Relaxed structures from a DFT study of the Lomer edge dislocation in BP (F-43m)

They can include metastable forms and reference structures, such as a clean host or a free molecule. Learned potentials proposed many of the starting structures, and made any amorphous part.

A clean dipole's atoms and cell (140 B and 140 P atoms), relaxed in r2SCAN:
280
Lattice="16.0053 -16.1007 -1.6042 16.0051 16.1007 1.6034 0 0 6.4152" pbc="T T T"
B 16.052 -14.368 0
P 14.578 -13.175 0
P 17.763 -13.232 0
B 16.406 -9.772 0
B 19.624 -9.794 0
B 13.273 -9.724 0
B 10.134 -9.638 0
P 21.283 -8.652 -0.001
P 8.535 -8.575 0
P 11.73 -8.582 0
P 14.856 -8.603 0
P 18.027 -8.628 0
B 6.95 -5.404 0
B 10.119 -5.404 0
B 13.204 -5.268 0
B 16.326 -5.18 0
B 19.561 -5.14 -0.001
B 22.875 -5.047 -0.001
B 26.205 -5.048 0
P 8.534 -4.374 0
P 5.473 -4.199 0
P 11.596 -4.199 0
P 14.675 -4.049 0
P 17.864 -4.011 0
P 21.14 -3.948 -0.001
P 27.94 -3.948 0
P 24.54 -3.824 0
B 7.632 -1.068 0
B 9.437 -1.068 0
B 4.516 -0.674 0
B 12.552 -0.673 0
B 1.292 -0.597 0
B 15.777 -0.597 0
B 19.003 -0.545 0
B 30.077 -0.545 -0.001
B 22.29 -0.436 0
B 26.79 -0.436 -0.001
P 15.825 -15.499 1.604
B 17.886 -12.086 1.603
B 14.703 -12.041 1.604
P 19.58 -10.965 1.603
P 16.35 -10.913 1.603
P 13.232 -10.82 1.604
B 8.535 -7.517 1.604
B 11.726 -7.515 1.604
B 14.848 -7.486 1.603
B 18.019 -7.468 1.603
B 21.277 -7.456 1.603
B 24.54 -7.451 1.603
P 6.935 -6.456 1.604
P 10.134 -6.456 1.604
P 13.261 -6.365 1.604
P 16.397 -6.32 1.603
P 19.619 -6.308 1.603
P 22.903 -6.252 1.603
B 8.534 -3.367 1.604
B 5.564 -3.114 1.604
B 11.505 -3.113 1.604
B 14.534 -2.916 1.603
B 17.729 -2.869 1.603
B 21.036 -2.787 1.603
B 28.044 -2.787 1.603
B 24.54 -2.625 1.603
P 7.173 -2.099 1.604
P 9.896 -2.099 1.604
P 4.221 -1.802 1.604
P 12.848 -1.802 1.603
P 16.01 -1.727 1.603
P 19.239 -1.676 1.603
P 29.841 -1.676 1.603
P 22.594 -1.553 1.603
P 26.486 -1.553 1.603
B 6.602 1.519 1.604
B 10.467 1.519 1.604
B 3.268 1.677 1.604
B 13.802 1.677 1.604
B 17.023 1.732 1.604
B 20.176 1.817 1.604
B 28.905 1.818 1.603
B 23.124 2.131 1.603
B 25.956 2.131 1.603
P 8.534 2.579 1.604
P 5.058 2.769 1.604
P 12.011 2.768 1.604
P 15.312 2.869 1.604
P 18.497 2.925 1.604
P 21.521 3.135 1.603
P 27.559 3.135 1.603
P 24.54 3.352 1.603
B 6.899 6.239 1.604
B 10.17 6.239 1.604
B 13.45 6.306 1.604
B 16.668 6.329 1.604
B 19.801 6.376 1.603
B 22.94 6.463 1.603
P 8.534 7.439 1.604
P 11.791 7.449 1.604
P 15.048 7.472 1.604
P 18.218 7.498 1.604
P 21.345 7.518 1.603
B 19.87 10.833 1.604
B 16.748 10.921 1.604
B 13.514 10.961 1.604
P 15.21 12.089 1.604
P 18.399 12.051 1.604
B 16.052 -14.368 3.207
P 14.578 -13.175 3.207
P 17.763 -13.232 3.207
B 16.406 -9.772 3.207
B 19.624 -9.794 3.207
B 13.273 -9.724 3.207
B 10.134 -9.638 3.207
P 21.283 -8.652 3.207
P 8.535 -8.575 3.208
P 11.73 -8.582 3.207
P 14.856 -8.603 3.207
P 18.027 -8.628 3.207
B 6.95 -5.404 3.208
B 10.119 -5.404 3.207
B 13.204 -5.268 3.207
B 16.326 -5.18 3.207
B 19.561 -5.14 3.207
B 22.875 -5.047 3.207
B 26.205 -5.048 3.207
P 8.534 -4.374 3.208
P 5.473 -4.199 3.208
P 11.596 -4.199 3.207
P 14.675 -4.049 3.207
P 17.864 -4.011 3.207
P 21.14 -3.948 3.207
P 27.94 -3.948 3.207
P 24.54 -3.824 3.207
B 7.632 -1.068 3.207
B 9.437 -1.068 3.207
B 4.516 -0.674 3.208
B 12.552 -0.673 3.207
B 1.292 -0.597 3.208
B 15.777 -0.597 3.207
B 19.003 -0.545 3.207
B 30.077 -0.545 3.207
B 22.29 -0.436 3.207
B 26.79 -0.436 3.207
P 6.372 0.378 3.207
P 10.696 0.378 3.207
P 3.051 0.542 3.208
P 14.018 0.542 3.207
P 17.25 0.601 3.207
P 20.45 0.689 3.207
P 28.631 0.689 3.207
P 23.414 1.09 3.207
P 25.666 1.09 3.207
B 8.534 3.798 3.207
B 5.15 3.936 3.207
B 11.919 3.935 3.208
B 15.188 4.014 3.207
B 18.372 4.059 3.207
B 21.453 4.22 3.207
B 27.627 4.22 3.207
B 24.54 4.381 3.207
P 6.882 5.032 3.207
P 10.186 5.032 3.207
P 13.494 5.135 3.208
P 16.725 5.187 3.207
P 19.843 5.281 3.207
P 22.948 5.406 3.207
P 26.132 5.406 3.207
B 11.797 8.644 3.208
B 15.055 8.631 3.208
B 18.226 8.615 3.207
B 21.349 8.586 3.207
P 19.813 9.735 3.207
P 10.172 9.849 3.208
P 13.456 9.792 3.208
P 16.677 9.78 3.207
B 15.346 13.232 3.208
B 18.54 13.184 3.207
P 17.065 14.374 3.207
P 15.825 -15.499 4.811
B 17.886 -12.086 4.811
B 14.703 -12.041 4.811
P 19.58 -10.965 4.811
P 16.35 -10.913 4.811
P 13.232 -10.82 4.811
B 8.535 -7.517 4.811
B 11.726 -7.515 4.811
B 14.848 -7.486 4.811
B 18.019 -7.468 4.811
B 21.277 -7.456 4.811
B 24.54 -7.451 4.811
P 6.935 -6.456 4.811
P 10.134 -6.456 4.811
P 13.261 -6.365 4.811
P 16.397 -6.32 4.811
P 19.619 -6.308 4.811
P 22.903 -6.252 4.811
B 8.534 -3.367 4.811
B 5.564 -3.114 4.811
B 11.505 -3.113 4.811
B 14.534 -2.916 4.811
B 17.729 -2.869 4.811
B 21.036 -2.787 4.811
B 28.044 -2.787 4.811
B 24.54 -2.625 4.811
P 7.173 -2.099 4.811
P 9.895 -2.099 4.811
P 4.221 -1.802 4.811
P 12.848 -1.802 4.811
P 16.01 -1.727 4.811
P 19.239 -1.676 4.811
P 29.841 -1.676 4.811
P 22.594 -1.553 4.811
P 26.486 -1.553 4.811
B 6.602 1.519 4.811
B 10.467 1.519 4.811
B 3.268 1.677 4.811
B 13.802 1.677 4.811
B 17.023 1.732 4.811
B 20.176 1.817 4.811
B 28.905 1.818 4.811
B 23.124 2.131 4.811
B 25.956 2.131 4.811
P 8.534 2.579 4.811
P 5.058 2.769 4.811
P 12.011 2.768 4.811
P 15.312 2.869 4.811
P 18.497 2.925 4.811
P 21.521 3.135 4.811
P 27.559 3.135 4.811
P 24.54 3.352 4.811
B 6.899 6.239 4.811
B 10.17 6.239 4.811
B 13.45 6.306 4.811
B 16.668 6.329 4.811
B 19.801 6.376 4.811
B 22.94 6.463 4.811
P 8.534 7.439 4.811
P 11.791 7.449 4.811
P 15.048 7.472 4.811
P 18.218 7.498 4.811
P 21.345 7.518 4.811
B 19.87 10.833 4.811
B 16.748 10.921 4.811
B 13.514 10.961 4.811
P 15.21 12.089 4.811
P 18.399 12.051 4.811
P 6.372 0.378 6.415
P 10.696 0.378 6.415
P 3.051 0.542 6.415
P 14.018 0.542 6.415
P 17.249 0.601 6.415
P 20.45 0.689 6.415
P 28.631 0.689 6.415
P 23.414 1.09 6.415
P 25.666 1.09 6.415
B 8.534 3.798 6.415
B 5.15 3.936 6.415
B 11.919 3.935 6.415
B 15.188 4.014 6.415
B 18.372 4.059 6.415
B 21.453 4.22 6.415
B 27.627 4.22 6.415
B 24.54 4.381 6.415
P 6.882 5.032 6.415
P 10.186 5.032 6.415
P 13.494 5.135 6.415
P 16.725 5.187 6.415
P 19.843 5.281 6.415
P 22.948 5.406 6.415
P 26.132 5.406 6.415
B 11.797 8.644 6.415
B 15.055 8.631 6.415
B 18.226 8.615 6.415
B 21.349 8.586 6.415
P 19.813 9.735 6.415
P 10.172 9.849 6.415
P 13.456 9.792 6.415
P 16.677 9.78 6.415
B 15.346 13.232 6.415
B 18.54 13.184 6.415
P 17.065 14.374 6.415

A clean dipole's atoms and cell (140 B and 140 P atoms), relaxed in r2SCAN:
280
Lattice="16.827 -16.0632 -1.6173 15.434 16.0632 1.5849 0 0 6.4152" pbc="T T T"
B 23.929 -1.471 -0.074
B 16.822 -15.488 -0.011
P 15.275 -14.329 -0.011
B 13.916 -10.904 -0.012
B 17.127 -10.913 -0.01
B 20.365 -10.911 -0.012
P 15.544 -9.786 -0.01
P 18.78 -9.769 -0.011
P 22.026 -9.763 -0.014
P 12.369 -9.729 -0.013
B 10.77 -6.39 -0.008
B 13.951 -6.442 -0.012
B 17.189 -6.412 -0.006
B 7.614 -6.287 -0.005
B 20.431 -6.259 -0.01
B 23.689 -6.216 -0.015
P 15.552 -5.355 -0.007
P 12.337 -5.323 -0.014
P 6.032 -5.159 -0.009
P 9.214 -5.217 -0.007
P 18.756 -5.202 -0.003
P 25.374 -5.107 -0.019
P 22.037 -5.013 -0.012
B 13.759 -2.202 -0.002
B 16.76 -1.962 -0.003
B 7.729 -1.856 0.046
B 10.752 -1.884 0.027
B 4.62 -1.736 0.002
B 27.246 -1.664 -0.023
B 30.487 -1.716 -0.025
B 19.817 -1.62 0.002
P 15.118 -0.953 -0.005
P 12.368 -0.907 0.004
P 3.094 -0.573 0.002
P 6.267 -0.622 0.003
P 17.987 -0.559 -0.008
P 28.939 -0.55 -0.03
P 25.693 -0.479 -0.047
P 9.251 -0.717 0.455
P 23.75 -2.657 1.54
B 15.403 -13.192 1.592
B 18.617 -13.199 1.593
P 17.058 -12.053 1.592
P 20.297 -12.059 1.593
P 13.859 -12.036 1.589
B 15.567 -8.661 1.595
B 12.368 -8.627 1.593
B 18.813 -8.623 1.593
B 22.05 -8.589 1.59
B 9.209 -8.512 1.596
P 10.797 -7.466 1.596
P 13.967 -7.539 1.595
P 17.194 -7.534 1.596
P 20.44 -7.433 1.593
P 23.682 -7.409 1.588
B 12.306 -4.272 1.6
B 15.496 -4.275 1.599
B 6.043 -4.077 1.605
B 9.208 -4.129 1.602
B 18.685 -4.061 1.604
B 25.422 -3.923 1.582
B 21.996 -3.802 1.591
P 13.871 -3.229 1.599
P 7.636 -3.003 1.604
P 10.79 -3.044 1.6
P 16.975 -3.049 1.599
P 4.533 -2.876 1.606
P 27.14 -2.829 1.572
P 20.159 -2.744 1.602
B 12.836 0.121 1.6
B 14.646 0.061 1.598
B 6.435 0.518 1.604
B 3.217 0.567 1.606
B 17.612 0.568 1.596
B 29.021 0.594 1.573
B 25.727 0.667 1.556
B 20.655 0.911 1.634
P 8.171 1.589 1.602
P 15.707 1.62 1.597
P 1.674 1.725 1.606
P 4.908 1.704 1.604
P 11.866 1.759 1.6
P 27.474 1.787 1.572
P 18.874 1.959 1.61
P 24.298 2.073 1.555
P 21.927 2.275 1.591
B 6.799 5.117 1.602
B 10.088 5.079 1.599
B 13.479 5.058 1.598
B 16.725 5.211 1.602
B 26.2 5.267 1.568
B 19.905 5.401 1.595
B 23.085 5.425 1.582
P 11.78 6.199 1.597
P 8.461 6.27 1.6
P 15.056 6.28 1.598
P 18.262 6.432 1.595
P 21.475 6.517 1.587
P 24.665 6.468 1.58
B 13.435 9.726 1.593
B 10.174 9.754 1.598
B 16.66 9.772 1.591
B 19.855 9.801 1.581
P 11.836 10.89 1.592
P 15.07 10.898 1.591
P 18.28 10.929 1.587
B 16.871 14.344 1.589
P 15.327 15.496 1.588
P 9.257 -0.717 2.751
B 16.85 -15.488 3.197
P 15.315 -14.333 3.196
B 13.91 -10.907 3.196
B 17.124 -10.913 3.196
B 20.362 -10.909 3.195
P 15.541 -9.788 3.198
P 18.779 -9.769 3.197
P 22.026 -9.764 3.194
P 12.365 -9.731 3.197
B 10.767 -6.394 3.205
B 13.95 -6.443 3.204
B 17.187 -6.414 3.2
B 7.614 -6.289 3.21
B 20.43 -6.26 3.196
B 23.689 -6.215 3.189
P 15.55 -5.356 3.202
P 12.335 -5.325 3.211
P 6.032 -5.16 3.219
P 9.214 -5.218 3.209
P 18.753 -5.204 3.202
P 25.375 -5.108 3.181
P 22.034 -5.012 3.192
B 13.775 -2.202 3.201
B 16.789 -1.963 3.204
B 7.731 -1.855 3.162
B 10.758 -1.887 3.175
B 4.62 -1.735 3.209
B 24.187 -1.744 3.188
B 27.254 -1.683 3.173
B 30.485 -1.719 3.177
B 19.903 -1.627 3.223
P 12.376 -0.908 3.197
P 15.134 -0.94 3.205
P 3.094 -0.573 3.209
P 6.269 -0.622 3.205
P 18 -0.523 3.211
P 25.69 -0.461 3.178
P 28.939 -0.547 3.178
B 8.356 2.719 3.22
B 5.039 2.839 3.21
B 11.789 2.819 3.204
B 15.369 2.752 3.202
B 27.654 2.92 3.175
B 18.542 3.056 3.204
B 24.58 3.133 3.167
B 21.613 3.288 3.196
P 6.755 3.938 3.205
P 10.069 3.902 3.203
P 13.542 3.873 3.201
P 16.82 4.064 3.197
P 26.183 4.164 3.167
P 19.981 4.309 3.189
P 23.122 4.389 3.213
B 11.782 7.384 3.2
B 15.04 7.438 3.201
B 8.479 7.453 3.203
B 18.251 7.548 3.198
B 21.453 7.61 3.187
P 10.15 8.572 3.2
P 13.409 8.562 3.2
P 16.634 8.635 3.198
P 19.843 8.696 3.19
P 23.054 8.685 3.186
B 11.893 12.05 3.195
B 15.13 12.045 3.194
B 18.334 12.059 3.193
P 13.564 13.197 3.193
P 16.778 13.202 3.193
P 20.926 -0.031 3.325
P 24.579 1.97 4.729
B 15.401 -13.192 4.8
B 18.617 -13.199 4.8
P 17.057 -12.052 4.801
P 20.297 -12.059 4.798
P 13.856 -12.037 4.802
B 15.571 -8.663 4.802
B 12.371 -8.627 4.801
B 18.814 -8.623 4.801
B 22.051 -8.588 4.798
B 9.208 -8.516 4.809
P 10.797 -7.471 4.807
P 13.972 -7.544 4.803
P 17.196 -7.534 4.804
P 20.44 -7.432 4.8
P 23.682 -7.407 4.795
B 15.493 -4.273 4.805
B 12.28 -4.23 4.805
B 9.214 -4.11 4.809
B 18.681 -4.07 4.807
B 6.084 -4.023 4.812
B 25.433 -3.949 4.785
B 22.004 -3.814 4.797
P 13.868 -3.222 4.807
P 10.748 -2.971 4.808
P 16.975 -3.049 4.809
P 4.539 -2.868 4.813
P 7.707 -2.914 4.811
P 20.148 -2.758 4.821
P 27.134 -2.826 4.788
P 23.788 -2.722 4.803
B 12.796 0.105 4.808
B 14.595 0.057 4.809
B 6.478 0.513 4.811
B 3.232 0.567 4.813
B 17.491 0.584 4.814
B 29.1 0.594 4.782
B 25.963 0.673 4.779
P 8.249 1.545 4.81
P 15.651 1.61 4.809
P 1.69 1.722 4.814
P 4.933 1.69 4.812
P 11.844 1.755 4.807
P 27.593 1.771 4.776
P 18.71 1.982 4.827
P 21.673 2.243 4.809
B 6.801 5.116 4.81
B 10.09 5.078 4.807
B 13.485 5.056 4.806
B 16.74 5.2 4.806
B 26.192 5.267 4.778
B 19.922 5.391 4.8
B 23.078 5.467 4.787
P 11.782 6.199 4.805
P 8.463 6.269 4.808
P 15.063 6.275 4.804
P 18.271 6.425 4.8
P 21.469 6.532 4.793
P 24.669 6.481 4.786
B 13.433 9.728 4.802
B 10.171 9.754 4.8
B 16.658 9.774 4.8
B 19.857 9.798 4.803
P 11.834 10.892 4.8
P 15.069 10.899 4.8
P 18.281 10.927 4.798
B 16.87 14.344 4.795
P 15.326 15.497 4.796
B 20.323 0.998 4.859
B 23.03 0.96 4.869
B 22.77 -0.302 5.913
B 24.564 3.118 6.35
P 20.91 -0.091 6.382
B 8.356 2.719 6.398
B 5.038 2.839 6.413
B 11.788 2.818 6.41
B 15.367 2.757 6.412
B 27.65 2.917 6.381
B 18.538 3.066 6.431
B 21.611 3.303 6.407
P 6.754 3.938 6.415
P 10.069 3.902 6.412
P 13.542 3.874 6.411
P 16.818 4.069 6.422
P 26.174 4.154 6.378
P 19.977 4.315 6.416
P 23.121 4.392 6.361
B 11.781 7.385 6.408
B 15.04 7.436 6.406
B 8.479 7.454 6.411
B 18.248 7.542 6.403
B 21.451 7.607 6.4
P 10.147 8.576 6.408
P 13.41 8.561 6.405
P 16.633 8.633 6.403
P 19.837 8.686 6.402
P 23.054 8.68 6.396
B 15.13 12.048 6.402
B 11.891 12.054 6.403
B 18.339 12.062 6.4
P 13.562 13.201 6.402
P 16.779 13.204 6.4

A clean dipole's atoms and cell (140 B and 140 P atoms), relaxed in r2SCAN:
280
Lattice="16.4496 -16.13 -1.5893 15.5543 16.13 1.5903 0 0 6.4152" pbc="T T T"
B 16.237 -15.565 0.023
P 17.927 -14.41 0.021
B 13.395 -10.987 0.02
B 16.576 -10.961 0.019
B 19.791 -10.936 0.018
P 11.878 -9.81 0.019
P 15.007 -9.83 0.019
P 18.208 -9.779 0.018
P 21.434 -9.75 0.021
B 7.137 -6.468 0.018
B 10.321 -6.518 0.018
B 13.43 -6.458 0.018
B 16.601 -6.352 0.017
B 23.144 -6.251 0.015
B 19.843 -6.216 0.014
P 8.726 -5.465 0.018
P 11.826 -5.365 0.018
P 14.952 -5.27 0.017
P 5.653 -5.243 0.018
P 24.846 -5.161 0.024
P 18.148 -5.124 0.015
P 21.483 -5.022 0.016
B 9.723 -2.239 0.018
B 7.765 -2.096 0.016
B 13.003 -2.04 0.018
B 4.479 -1.76 0.013
B 16.053 -1.762 0.012
B 26.709 -1.682 0.008
B 29.976 -1.724 0.01
B 19.273 -1.578 0.001
B 23.438 -1.622 -0.037
P 11.308 -1.104 0.025
P 6.278 -0.697 0.011
P 14.31 -0.666 0.013
P 2.929 -0.585 0.01
P 28.419 -0.569 0.008
P 17.475 -0.512 0.008
P 25.128 -0.519 -0.001
P 9.61 0.892 0.952
B 14.838 -13.273 1.625
B 18.047 -13.263 1.625
P 13.311 -12.121 1.623
P 16.495 -12.11 1.623
P 19.723 -12.103 1.621
B 11.898 -8.713 1.622
B 15.041 -8.692 1.621
B 18.241 -8.613 1.62
B 21.461 -8.571 1.616
P 10.348 -7.576 1.622
P 13.46 -7.571 1.621
P 16.623 -7.504 1.62
P 19.85 -7.399 1.617
P 23.13 -7.445 1.615
B 8.693 -4.451 1.622
B 11.744 -4.286 1.626
B 14.856 -4.155 1.627
B 5.709 -4.139 1.623
B 18.06 -3.959 1.618
B 24.851 -3.96 1.615
B 21.47 -3.805 1.616
P 10.11 -3.262 1.634
P 7.342 -3.133 1.63
P 13.2 -3.095 1.634
P 4.276 -2.892 1.62
P 16.299 -2.892 1.62
P 26.58 -2.84 1.614
P 19.587 -2.704 1.616
P 23.238 -2.701 1.614
B 11.121 0.014 1.615
B 6.274 0.472 1.62
B 14.064 0.469 1.62
B 3.026 0.559 1.612
B 17.212 0.619 1.614
B 25.24 0.621 1.612
B 28.541 0.571 1.613
B 20.307 0.87 1.613
P 12.289 1.531 1.614
P 4.722 1.678 1.609
P 7.82 1.741 1.595
P 15.464 1.735 1.613
P 30.247 1.719 1.612
P 27.007 1.759 1.612
P 18.566 1.939 1.613
P 23.905 2.073 1.611
P 21.597 2.229 1.612
B 9.971 5.034 1.597
B 13.314 5.119 1.606
B 6.584 5.201 1.608
B 16.508 5.266 1.61
B 25.825 5.255 1.61
B 19.624 5.371 1.61
B 22.737 5.463 1.61
P 11.614 6.222 1.601
P 8.306 6.267 1.602
P 14.861 6.35 1.607
P 18.025 6.465 1.609
P 21.138 6.514 1.609
P 24.327 6.466 1.609
B 10.001 9.773 1.611
B 13.245 9.783 1.603
B 16.458 9.833 1.605
B 19.599 9.817 1.608
P 11.656 10.942 1.603
P 14.884 10.961 1.603
P 18.078 10.988 1.605
B 16.772 14.405 1.601
P 15.223 15.556 1.599
B 16.236 -15.564 3.23
P 17.925 -14.411 3.229
B 13.394 -10.988 3.227
B 16.575 -10.961 3.227
B 19.791 -10.936 3.224
P 11.879 -9.809 3.227
P 15.007 -9.83 3.226
P 18.208 -9.779 3.224
P 21.433 -9.747 3.213
B 7.137 -6.469 3.225
B 10.322 -6.52 3.225
B 13.434 -6.463 3.225
B 16.605 -6.357 3.223
B 23.145 -6.251 3.215
B 19.845 -6.217 3.22
P 8.727 -5.468 3.226
P 11.83 -5.372 3.225
P 14.96 -5.279 3.224
P 5.652 -5.245 3.226
P 24.846 -5.162 3.206
P 18.15 -5.125 3.221
P 21.483 -5.022 3.215
B 9.667 -2.2 3.225
B 7.776 -2.06 3.229
B 12.921 -1.985 3.224
B 4.484 -1.756 3.224
B 16.04 -1.76 3.224
B 26.709 -1.682 3.22
B 29.976 -1.724 3.219
B 19.268 -1.578 3.228
P 11.164 -1.018 3.233
P 6.288 -0.689 3.226
P 14.284 -0.663 3.225
P 2.931 -0.584 3.218
P 28.419 -0.569 3.218
P 17.466 -0.511 3.222
P 25.128 -0.519 3.227
B 11.923 2.668 3.213
B 4.843 2.844 3.212
B 8.169 2.825 3.204
B 15.183 2.871 3.214
B 27.211 2.895 3.214
B 18.274 3.058 3.204
B 24.167 3.15 3.215
B 21.318 3.273 3.212
P 10.003 3.813 3.197
P 6.535 4.021 3.209
P 13.421 3.951 3.211
P 16.621 4.135 3.207
P 25.785 4.155 3.215
P 19.698 4.291 3.212
P 22.768 4.43 3.214
B 11.603 7.408 3.205
B 8.317 7.463 3.203
B 14.839 7.502 3.21
B 24.31 7.524 3.213
B 18.005 7.575 3.212
B 21.116 7.572 3.213
P 9.985 8.589 3.205
P 13.217 8.614 3.207
P 22.705 8.607 3.212
P 16.422 8.694 3.21
P 19.571 8.716 3.212
B 11.714 12.11 3.205
B 14.963 12.11 3.206
B 18.165 12.123 3.209
P 13.403 13.259 3.204
P 16.629 13.268 3.206
B 23.438 -1.622 3.264
P 20.513 -0.127 3.279
B 22.197 -0.725 3.977
B 14.836 -13.273 4.832
B 18.041 -13.262 4.832
P 13.309 -12.121 4.832
P 16.491 -12.11 4.831
P 19.711 -12.102 4.83
B 11.898 -8.713 4.831
B 15.042 -8.691 4.83
B 18.243 -8.614 4.828
B 21.47 -8.579 4.825
P 10.348 -7.576 4.83
P 13.46 -7.57 4.83
P 16.625 -7.503 4.829
P 19.854 -7.402 4.826
P 23.13 -7.443 4.823
B 8.697 -4.452 4.828
B 11.746 -4.287 4.824
B 14.857 -4.155 4.821
B 5.712 -4.139 4.828
B 18.058 -3.968 4.824
B 24.921 -4.044 4.822
B 21.505 -3.844 4.823
P 10.114 -3.262 4.82
P 7.346 -3.134 4.825
P 13.201 -3.093 4.815
P 4.276 -2.893 4.825
P 16.3 -2.895 4.824
P 26.598 -2.855 4.822
P 23.353 -2.839 4.822
P 19.588 -2.725 4.823
B 6.269 0.5 4.821
B 14.019 0.472 4.826
B 3.023 0.56 4.821
B 17.176 0.629 4.822
B 25.249 0.64 4.82
B 28.542 0.574 4.82
B 20.138 0.982 4.82
P 12.207 1.545 4.829
P 4.714 1.681 4.819
P 15.428 1.734 4.821
P 30.246 1.719 4.819
P 7.864 1.754 4.83
P 27.01 1.764 4.819
P 18.484 1.996 4.82
P 23.892 2.074 4.819
P 21.562 2.239 4.819
B 9.971 5.037 4.803
B 13.316 5.12 4.814
B 6.582 5.208 4.8
B 16.518 5.257 4.817
B 25.826 5.256 4.818
B 19.626 5.368 4.818
B 22.737 5.462 4.818
P 11.615 6.222 4.808
P 8.305 6.269 4.803
P 14.866 6.346 4.813
P 18.028 6.463 4.816
P 21.139 6.513 4.817
P 24.327 6.466 4.817
B 10.001 9.773 4.799
B 13.244 9.783 4.809
B 16.458 9.833 4.813
B 19.598 9.815 4.815
P 11.656 10.942 4.807
P 14.884 10.961 4.81
P 18.077 10.988 4.813
B 16.773 14.406 4.809
P 15.223 15.556 4.807
B 11.07 0.032 4.854
P 9.233 0.198 5.393
B 22.199 -0.724 5.666
P 20.516 -0.125 6.363
B 11.926 2.687 6.425
B 4.828 2.854 6.419
B 8.047 2.923 6.411
B 15.185 2.871 6.425
B 27.211 2.895 6.423
B 18.275 3.057 6.435
B 24.167 3.149 6.421
B 21.318 3.273 6.426
P 9.972 3.84 6.407
P 13.427 3.957 6.419
P 6.482 4.075 6.407
P 16.623 4.135 6.429
P 25.785 4.155 6.421
P 19.699 4.291 6.424
P 22.768 4.43 6.422
B 11.597 7.413 6.412
B 8.318 7.462 6.411
B 14.837 7.501 6.417
B 24.309 7.525 6.421
B 18.004 7.575 6.419
B 21.116 7.572 6.42
P 9.976 8.6 6.412
P 13.214 8.616 6.413
P 22.705 8.607 6.42
P 16.421 8.693 6.417
P 19.57 8.716 6.419
B 11.728 12.106 6.412
B 14.967 12.11 6.414
B 18.167 12.123 6.416
P 13.409 13.258 6.412
P 16.632 13.268 6.413
